Relaxed structures: Fm-3m NaBr(100) on Pnma Nd2S3(101)

4 cells of NaBr(100) on 1 of Nd2S3(101), with [011] along [010]; the film is strained by +4.0% and −2.9% in the plane and +0.0% along its normal. The learned potential PET-MAD placed the film on the substrate, for up to three pairs of terminations. DFT then relaxed up to 6 Å on each side of the interface, with the rest of the substrate held and the rest of the film rigid, and the same atoms of each slab alone.

The interface (28 Br, 28 Na, 32 Nd and 48 S atoms), relaxed in r2SCAN+rVV10:
136
Lattice="4.0437 0 0 0 17.3179 0 0 0 60.48" pbc="T T F"
Nd 1.009 9.821 6.519
S 3.032 11.866 6.736
S 3.033 7.912 6.785
S 3.034 4.715 7.678
Nd 1.013 2.804 8.343
Nd 1.01 12.854 8.711
Nd 1.013 6.623 8.761
S 1.014 15.518 8.91
S 3.037 1.199 9.266
S 1.012 9.787 9.297
S 3.034 12.823 10.669
S 1.012 4.17 10.801
S 3.035 7.074 10.806
Nd 3.036 15.897 10.817
Nd 3.034 9.918 11.33
Nd 3.035 2.452 11.953
S 1.014 0.459 12.076
S 1.011 14.789 12.942
Nd 1.011 6.345 13.033
S 1.011 11.043 13.036
S 3.033 8.331 13.836
Nd 3.033 13.03 13.839
S 3.033 4.585 13.93
S 3.033 1.567 14.743
Nd 1.011 16.87 14.924
Nd 1.011 9.454 15.518
Nd 1.011 3.438 15.787
S 1.011 12.302 15.897
S 3.033 15.221 16.009
S 1.011 6.503 16.133
S 3.033 9.642 17.484
S 1.011 0.924 17.608
S 3.033 3.843 17.72
Nd 3.033 12.707 17.83
Nd 3.033 6.691 18.099
Nd 3.033 16.593 18.693
S 1.011 14.578 18.874
S 1.011 11.56 19.687
Nd 1.011 3.116 19.778
S 1.011 7.814 19.781
S 3.033 5.102 20.581
Nd 3.033 9.801 20.584
S 3.033 1.356 20.675
S 3.033 15.656 21.488
Nd 1.011 13.641 21.668
Nd 1.011 6.225 22.263
Nd 1.011 0.209 22.532
S 1.011 9.073 22.642
S 3.033 11.992 22.754
S 1.011 3.274 22.878
S 3.033 6.413 24.229
S 1.011 15.013 24.352
S 3.033 0.614 24.464
Nd 3.033 9.478 24.575
Nd 3.033 3.462 24.843
Nd 3.033 13.364 25.438
S 1.011 11.349 25.619
S 1.011 8.331 26.432
S 1.011 4.585 26.526
Nd 1.011 17.204 26.523
S 3.033 1.873 27.326
Nd 3.033 6.572 27.329
S 3.033 15.445 27.42
S 3.033 12.438 28.239
Nd 1.011 10.461 28.396
Nd 1.011 3.031 28.93
S 1.011 0.092 29.55
S 1.011 5.875 29.503
S 3.033 8.76 29.542
Nd 1.011 14.323 29.466
S 3.033 3.148 30.837
S 1.011 11.759 31.013
Nd 3.033 0.066 31.423
S 3.033 14.738 31.353
Nd 3.033 6.387 31.514
Nd 3.033 10.22 31.985
S 1.011 8.27 32.634
S 1.011 1.023 33.342
S 1.011 4.976 33.349
Nd 3.033 3.075 33.537
Br 3.033 11.198 35
Na 1.011 8.931 35.464
Na 1.013 13.463 35.649
Na 1.013 0.288 36.075
Br 3.035 15.517 36.057
Na 1.011 5.117 36.27
Br 3.033 7.086 36.264
Br 3.032 2.745 36.432
Br 1.012 13.378 38.918
Br 1.011 9.232 39.042
Na 3.034 15.569 39.007
Br 1.012 0.45 39.075
Na 3.033 7.074 39.123
Na 3.033 11.282 39.14
Na 3.034 2.656 39.246
Br 1.011 4.847 39.168
Na 1.011 0.488 42.048
Br 3.033 2.653 42.048
Na 1.011 4.818 42.048
Br 3.033 6.983 42.048
Na 1.011 9.148 42.048
Br 3.033 11.312 42.048
Na 1.011 13.477 42.048
Br 3.033 15.642 42.048
Br 1.011 0.488 44.992
Na 3.033 2.653 44.992
Br 1.011 4.818 44.992
Na 3.033 6.983 44.992
Br 1.011 9.148 44.992
Na 3.033 11.312 44.992
Br 1.011 13.477 44.992
Na 3.033 15.642 44.992
Na 1.011 0.488 47.937
Br 3.033 2.653 47.937
Na 1.011 4.818 47.937
Br 3.033 6.983 47.937
Na 1.011 9.148 47.937
Br 3.033 11.312 47.937
Na 1.011 13.477 47.937
Br 3.033 15.642 47.937
Br 1.011 0.486 50.863
Na 3.043 2.656 50.902
Br 1.011 4.815 50.863
Na 3.043 6.986 50.902
Br 1.011 9.145 50.863
Na 3.043 11.315 50.902
Br 1.011 13.474 50.863
Na 3.043 15.645 50.902
Na 1.016 0.486 53.755
Na 1.016 4.816 53.755
Na 1.016 9.145 53.755
Na 1.016 13.475 53.755
Br 3.036 2.649 53.885
Br 3.036 6.978 53.885
Br 3.036 11.308 53.885
Br 3.036 15.637 53.885

The strained slab of Fm-3m NaBr(100) alone (28 Br and 28 Na atoms), relaxed in r2SCAN+rVV10:
56
Lattice="4.0437 0 0 0 17.3179 0 0 0 32" pbc="T T F"
Br 3.037 2.659 7.124
Br 3.04 6.981 7.115
Br 3.038 11.316 7.111
Br 3.038 15.648 7.112
Na 1.018 0.498 7.248
Na 1.016 4.829 7.25
Na 1.018 9.158 7.239
Na 1.018 13.488 7.241
Br 1.011 0.493 10.131
Na 3.034 2.659 10.086
Br 1.012 4.825 10.133
Na 3.035 6.985 10.085
Br 1.011 9.153 10.124
Na 3.035 11.316 10.081
Br 1.011 13.482 10.125
Na 3.033 15.649 10.084
Na 1.01 0.498 13.053
Br 3.032 2.662 13.053
Na 1.01 4.827 13.053
Br 3.032 6.992 13.053
Na 1.01 9.157 13.053
Br 3.032 11.321 13.053
Na 1.01 13.486 13.053
Br 3.032 15.651 13.053
Br 1.01 0.498 15.997
Na 3.032 2.662 15.997
Br 1.01 4.827 15.997
Na 3.032 6.992 15.997
Br 1.01 9.157 15.997
Na 3.032 11.321 15.997
Br 1.01 13.486 15.997
Na 3.032 15.651 15.997
Na 1.01 0.498 18.941
Br 3.032 2.662 18.941
Na 1.01 4.827 18.941
Br 3.032 6.992 18.941
Na 1.01 9.157 18.941
Br 3.032 11.321 18.941
Na 1.01 13.486 18.941
Br 3.032 15.651 18.941
Br 1.01 0.495 21.867
Na 3.042 2.666 21.907
Br 1.01 4.824 21.867
Na 3.042 6.995 21.907
Br 1.01 9.154 21.867
Na 3.042 11.325 21.907
Br 1.01 13.483 21.867
Na 3.042 15.654 21.907
Na 1.015 0.496 24.76
Na 1.015 4.825 24.76
Na 1.015 9.155 24.76
Na 1.015 13.484 24.76
Br 3.035 2.658 24.889
Br 3.035 6.988 24.889
Br 3.035 11.317 24.889
Br 3.035 15.646 24.889
